Relaxed point defects in Te4GaMg2Na (I-42m)

Each is one defect in a periodic cell, named by the atoms that it adds and removes. Nearby atoms may have rearranged, and its site needn't be the most stable one. Unless it was free, the lattice is the bulk crystal's, which may come from another functional.

Mg in place of one Ga atom (Ga15Mg33Na16Te64, charge -1), relaxed in r2SCAN+rVV10:
128
Lattice="0 -13.5207 -11.7088 -13.5207 0 -11.7088 13.5207 0 -11.7088" pbc="T T T"
Te -1.869 -11.666 -30.776
Ga -3.371 -10.162 -29.279
Te -4.9 -11.667 -27.777
Te 1.86 -11.665 -27.789
Te -1.866 -8.634 -27.775
Mg 3.381 -13.517 -26.342
Mg 0.007 -10.143 -26.344
Mg 6.77 -10.139 -26.327
Mg -3.374 -6.759 -26.346
Mg 3.38 -6.752 -26.33
Te -8.29 -12.039 -24.946
Te -1.523 -12.009 -24.912
Te 5.237 -11.998 -24.896
Te -5.243 -8.29 -24.925
Te 1.525 -8.287 -24.897
Te -1.493 -5.244 -24.942
Na -10.148 -10.187 -23.428
Na -3.395 -10.153 -23.418
Na 10.163 -10.197 -23.383
Na 3.376 -10.147 -23.401
Ga -0.003 -6.757 -23.417
Ga 6.758 -6.768 -23.4
Na 3.33 -3.362 -23.398
Te -8.288 -8.293 -21.966
Te -5.22 -5.222 -21.981
Te -5.254 -12.007 -21.938
Te 1.511 -12.01 -21.922
Te 8.277 -12.039 -21.889
Te -1.534 -8.288 -21.942
Te 5.235 -8.287 -21.908
Te 1.486 -5.241 -21.897
Te -1.593 -1.595 -21.851
Te -11.938 -11.942 -21.848
Mg -10.143 -13.459 -20.457
Mg 6.763 -10.156 -20.486
Mg -13.453 -10.149 -20.453
Mg -6.773 -10.142 -20.503
Mg -0.017 -10.143 -20.491
Mg -10.139 -6.781 -20.503
Mg 3.366 -6.755 -20.491
Mg 10.151 -6.778 -20.49
Mg -3.384 -6.744 -20.51
Mg -6.745 -3.39 -20.506
Mg -0.077 -3.385 -20.457
Mg 6.744 -3.374 -20.492
Mg -3.385 -0.082 -20.452
Te -1.872 -11.664 -19.05
Te 4.886 -11.664 -19.061
Te -4.917 -8.604 -19.098
Te 1.86 -8.633 -19.066
Te -8.601 -4.927 -19.094
Te 1.865 -1.878 -19.07
Te -8.574 -11.649 -18.995
Te -11.642 -8.582 -18.991
Te 8.619 -8.628 -19.045
Te -1.88 -4.953 -18.989
Te 4.899 -4.909 -19.045
Te -4.949 -1.888 -18.985
Na 6.754 -13.494 -17.569
Ga 3.36 -10.159 -17.558
Ga -3.408 -10.12 -17.589
Na -6.764 -6.774 -17.564
Na 0.03 -6.772 -17.57
Na 6.75 -6.777 -17.56
Na 13.488 -6.771 -17.559
Ga -10.117 -3.414 -17.59
Ga 3.365 -3.381 -17.568
Ga 10.145 -3.378 -17.555
Na -0.001 -0.014 -17.595
Na 6.754 -0.042 -17.563
Ga -10.118 -10.128 -17.541
Ga -3.408 -3.417 -17.534
Te 1.854 -11.664 -16.069
Te -4.958 -11.641 -16.141
Te -1.881 -8.578 -16.138
Te 4.892 -8.631 -16.08
Te -11.644 -4.955 -16.137
Te 1.859 -4.908 -16.065
Te 8.612 -4.912 -16.082
Te -8.576 -1.886 -16.14
Te -1.867 -1.875 -16.073
Te 4.888 -1.87 -16.065
Te -8.607 -8.609 -16.036
Te -4.924 -4.934 -16.032
Mg -3.396 -13.45 -14.675
Mg -0.075 -10.145 -14.672
Mg -13.454 -3.388 -14.675
Mg -10.148 -0.076 -14.683
Mg 6.747 -10.158 -14.638
Mg -3.388 -6.787 -14.616
Mg 3.363 -6.784 -14.631
Mg -6.78 -3.393 -14.624
Mg -0.01 -3.397 -14.632
Mg 6.763 -3.377 -14.637
Mg -3.39 -0.017 -14.635
Te -1.592 -11.943 -13.288
Te -11.941 -1.589 -13.289
Te 1.5 -8.311 -13.218
Te -1.523 -5.26 -13.188
Te 5.237 -5.251 -13.218
Te -8.297 -5.234 -13.155
Te -5.246 -1.537 -13.19
Te 1.517 -1.528 -13.2
Te 8.276 -1.496 -13.231
Te -5.226 -8.307 -13.147
Na 10.169 -3.352 -11.763
Ga 0.001 -6.794 -11.707
Ga 6.764 -6.762 -11.725
Na -3.39 -3.401 -11.703
Na 3.381 -3.401 -11.714
Ga -6.783 -0.014 -11.713
Ga -0.005 -0.009 -11.709
Ga 6.764 -0.007 -11.705
Mg 13.515 -0.005 -11.713
Te -1.501 -8.303 -10.191
Te 1.522 -5.254 -10.228
Te -5.245 -5.248 -10.196
Te -8.301 -1.508 -10.198
Te -1.526 -1.529 -10.218
Te 5.234 -1.537 -10.227
Mg 0.005 -3.394 -8.784
Mg -3.392 0.001 -8.785
Mg 3.378 -0.017 -8.78
Te -4.899 -1.871 -7.353
Te -1.865 -4.902 -7.349
Te 1.859 -1.873 -7.338
Na -0.018 -0.018 -5.823
Te -1.88 -1.875 -4.342

Na in place of one Mg atom (Ga16Mg31Na17Te64, charge -1), relaxed in r2SCAN+rVV10:
128
Lattice="0 -13.5207 -11.7088 -13.5207 0 -11.7088 13.5207 0 -11.7088" pbc="T T T"
Na -0.014 -10.15 -32.186
Te -1.992 -11.767 -30.703
Na 0.023 -13.493 -29.33
Ga -3.436 -10.214 -29.264
Na -0.012 -6.808 -29.292
Te 1.884 -11.627 -27.82
Te -1.888 -8.66 -27.803
Te -4.977 -11.662 -27.716
Mg -3.391 -13.518 -26.363
Mg 3.372 -13.497 -26.379
Mg 0 -10.148 -26.376
Mg -3.378 -6.787 -26.365
Mg -0.001 -3.434 -26.382
Mg -6.811 -10.14 -26.292
Mg 6.807 -10.148 -26.305
Te -8.302 -12.014 -24.854
Te -1.513 -12.01 -24.922
Te 5.248 -12.014 -24.922
Te -5.245 -8.278 -24.906
Te 1.515 -8.284 -24.925
Te -1.532 -5.261 -24.916
Na 3.387 -10.151 -23.454
Na -3.37 -10.144 -23.45
Ga -6.749 -6.754 -23.411
Ga 0.002 -6.768 -23.426
Ga 6.747 -6.76 -23.415
Na -3.359 -3.365 -23.416
Te -11.898 -12.118 -21.976
Te -5.22 -11.996 -21.933
Te 1.526 -11.993 -21.932
Te 8.27 -12.011 -21.936
Te -8.275 -8.267 -21.929
Te -1.521 -8.289 -21.931
Te 5.224 -8.295 -21.94
Te -5.219 -5.231 -21.934
Te 1.52 -5.246 -21.932
Te -1.516 -1.533 -21.927
Mg 3.376 -13.517 -20.481
Mg -6.765 -10.145 -20.497
Mg 0.002 -10.142 -20.488
Mg 6.766 -10.138 -20.495
Mg -3.376 -6.764 -20.486
Mg 3.377 -6.769 -20.493
Mg -10.111 -6.715 -20.474
Mg -0.003 -3.381 -20.487
Mg 6.762 -3.388 -20.465
Mg -3.415 -0.042 -20.477
Te -4.896 -8.628 -19.052
Te -4.924 -1.902 -19.053
Te 1.885 -1.879 -19.062
Te -8.61 -11.653 -19.05
Te -1.851 -11.663 -19.044
Te 4.904 -11.66 -19.049
Te 1.855 -8.623 -19.044
Te 8.611 -8.631 -19.05
Te -11.541 -8.518 -19.008
Te -8.592 -4.867 -19.041
Te -1.851 -4.917 -19.042
Te 4.907 -4.926 -19.043
Na -6.773 -13.503 -17.566
Ga -10.088 -10.064 -17.565
Ga -3.376 -10.143 -17.552
Na -6.758 -6.762 -17.565
Na 6.776 -6.782 -17.563
Ga -10.129 -3.367 -17.552
Ga -3.382 -3.395 -17.56
Ga 3.389 -3.394 -17.562
Ga 10.138 -3.38 -17.558
Na -6.738 -0.009 -17.578
Ga 3.381 -10.144 -17.55
Na -0.007 -6.772 -17.525
Te -4.884 -11.676 -16.062
Te 1.867 -11.661 -16.052
Te 4.887 -8.609 -16.058
Te -11.647 -4.928 -16.106
Te -4.908 -4.907 -16.068
Te 1.863 -4.897 -16.069
Te 8.616 -4.906 -16.071
Te 4.904 -1.861 -16.076
Te -8.604 -1.846 -16.066
Te -1.865 -1.833 -16.118
Te -8.548 -8.623 -16.012
Te -1.868 -8.628 -16.045
Mg -10.127 -6.771 -14.651
Mg 0.002 -3.332 -14.678
Mg 0.003 -10.142 -14.599
Mg 3.36 -6.761 -14.608
Mg -3.375 -6.742 -14.614
Mg -6.756 -3.379 -14.629
Mg 6.76 -3.381 -14.633
Mg -10.142 -0.013 -14.608
Mg 10.163 -0.001 -14.609
Te -1.524 -5.166 -13.255
Te -12 -1.596 -13.258
Te -1.479 -12.038 -13.171
Te -5.221 -8.268 -13.168
Te 1.475 -8.243 -13.174
Te -8.285 -5.239 -13.203
Te 5.24 -5.236 -13.19
Te -5.224 -1.531 -13.192
Te 1.528 -1.497 -13.214
Te 8.281 -1.525 -13.194
Na -3.355 -10.158 -11.705
Na 3.33 -10.119 -11.685
Ga -0.079 -6.705 -11.7
Na -10.132 -3.386 -11.711
Na -3.382 -3.391 -11.677
Na 3.359 -3.374 -11.718
Ga -13.444 -0.058 -11.702
Ga -6.742 -0.013 -11.699
Ga 0.001 0.001 -11.709
Ga 6.751 -0.008 -11.706
Te -1.628 -8.172 -10.278
Te -5.273 -5.223 -10.218
Te 1.52 -5.225 -10.225
Te -8.244 -1.559 -10.222
Te -1.507 -1.525 -10.207
Te 5.222 -1.524 -10.22
Mg -3.415 -6.739 -8.793
Mg 0.012 -3.393 -8.765
Mg 6.757 -3.383 -8.801
Mg -10.093 -0.03 -8.801
Mg -3.373 -0.001 -8.779
Te -1.87 -4.901 -7.335
Te -4.903 -1.851 -7.336
Te 1.859 -1.85 -7.327
Na -0.003 -0.004 -5.816
Te -1.866 -1.874 -4.351

One Na vacancy (Ga16Mg32Na15Te64, charge -1), relaxed in r2SCAN+rVV10:
127
Lattice="0 -13.5207 -11.7088 -13.5207 0 -11.7088 13.5207 0 -11.7088" pbc="T T T"
Ga 0.004 -13.513 -35.106
Mg -3.31 -13.481 -32.123
Mg -0.035 -10.204 -32.123
Te -1.729 -11.786 -30.58
Ga -3.329 -10.19 -29.308
Na -0.004 -6.774 -29.275
Ga 3.321 -10.188 -29.24
Te 1.728 -11.786 -27.965
Te -4.888 -11.658 -27.782
Te -1.864 -8.627 -27.782
Mg 3.31 -13.485 -26.427
Mg 0.029 -10.203 -26.426
Mg -6.747 -10.145 -26.356
Mg 6.742 -10.143 -26.341
Mg 3.375 -6.773 -26.34
Te -8.279 -11.994 -24.907
Te -1.528 -11.986 -24.905
Te 5.224 -12.018 -24.929
Te -5.242 -8.273 -24.909
Te 1.5 -8.293 -24.929
Te -1.524 -5.235 -24.907
Ga -0.002 -13.512 -23.438
Ga 6.761 -13.515 -23.42
Na -10.132 -10.13 -23.409
Na -3.38 -10.13 -23.419
Na 3.378 -10.139 -23.446
Na 10.14 -10.138 -23.397
Ga 0.006 -6.755 -23.419
Na -3.364 -3.363 -23.399
Na 3.388 -3.374 -23.401
Te -11.992 -11.985 -21.931
Te -5.242 -11.992 -21.927
Te 1.521 -11.995 -21.931
Te 8.295 -12.015 -21.911
Te -8.276 -8.27 -21.923
Te -1.522 -8.272 -21.925
Te 5.235 -8.283 -21.931
Te -5.234 -5.232 -21.927
Te 1.509 -5.219 -21.914
Te -1.515 -1.515 -21.92
Mg 3.382 -13.516 -20.496
Mg -6.773 -10.143 -20.477
Mg 0.001 -10.136 -20.495
Mg 6.772 -10.143 -20.499
Mg -10.148 -6.765 -20.48
Mg -3.368 -6.739 -20.475
Mg 3.377 -6.745 -20.499
Mg -6.745 -3.368 -20.478
Mg 6.745 -3.376 -20.497
Mg 0.039 -3.311 -20.413
Mg 3.309 -0.029 -20.417
Te -8.641 -11.651 -19.061
Te -1.862 -11.657 -19.053
Te 4.907 -11.661 -19.052
Te -11.662 -8.627 -19.059
Te -4.904 -8.61 -19.051
Te 1.862 -8.615 -19.054
Te 8.643 -8.643 -19.065
Te 4.875 -4.875 -19.061
Te -4.876 -1.863 -19.059
Te -8.612 -4.902 -19.048
Te -1.853 -4.884 -19.05
Te 1.732 -1.727 -18.872
Na -6.785 -13.507 -17.574
Na 0.003 -13.516 -17.567
Ga -3.384 -10.133 -17.56
Ga 3.387 -10.134 -17.565
Na 6.761 -6.759 -17.607
Na 0.014 -6.736 -17.555
Ga -10.135 -3.382 -17.559
Ga 3.33 -3.322 -17.598
Na -6.734 -0.009 -17.57
Na -6.76 -6.759 -17.519
Ga -3.321 -3.325 -17.523
Te -1.729 -1.726 -16.247
Te -4.906 -11.658 -16.074
Te 1.862 -11.657 -16.074
Te -8.647 -8.642 -16.069
Te -1.858 -8.612 -16.075
Te 4.907 -8.611 -16.076
Te -11.662 -4.903 -16.074
Te -4.874 -4.874 -16.065
Te 1.865 -4.878 -16.066
Te 8.613 -4.903 -16.079
Te -8.614 -1.858 -16.072
Te 4.891 -1.854 -16.074
Mg -0.037 -3.312 -14.707
Mg -3.312 -0.027 -14.708
Mg -3.381 -13.516 -14.633
Mg -0.002 -10.137 -14.631
Mg 10.148 -6.766 -14.646
Mg -3.378 -6.747 -14.628
Mg 3.374 -6.743 -14.645
Mg -6.745 -3.375 -14.629
Mg 6.748 -3.369 -14.646
Mg -10.138 0.001 -14.631
Te -1.52 -11.998 -13.197
Te -5.241 -8.283 -13.201
Te 1.523 -8.276 -13.199
Te -8.282 -5.239 -13.202
Te -1.507 -5.224 -13.214
Te 5.24 -5.234 -13.195
Te -12 -1.516 -13.196
Te -5.226 -1.498 -13.217
Te 1.518 -1.514 -13.205
Te 8.284 -1.523 -13.198
Ga -6.762 -6.761 -11.711
Ga -0.005 -6.758 -11.707
Ga 6.763 -6.751 -11.706
Na -3.385 -3.375 -11.731
Na 3.364 -3.364 -11.727
Ga -6.76 -0.001 -11.707
Te -1.506 -8.294 -10.202
Te -5.241 -5.237 -10.222
Te 1.523 -5.235 -10.22
Te -8.296 -1.5 -10.199
Te -1.522 -1.516 -10.225
Te 5.24 -1.523 -10.221
Mg -3.379 -6.771 -8.79
Mg -0.003 -3.376 -8.787
Mg -3.382 0.001 -8.787
Te -1.862 -4.901 -7.348
Te -4.908 -1.857 -7.345
Te 1.863 -1.86 -7.344
Ga -3.386 -3.381 -5.859
Te -1.86 -1.857 -4.37
Mg 0.002 -3.376 -2.924
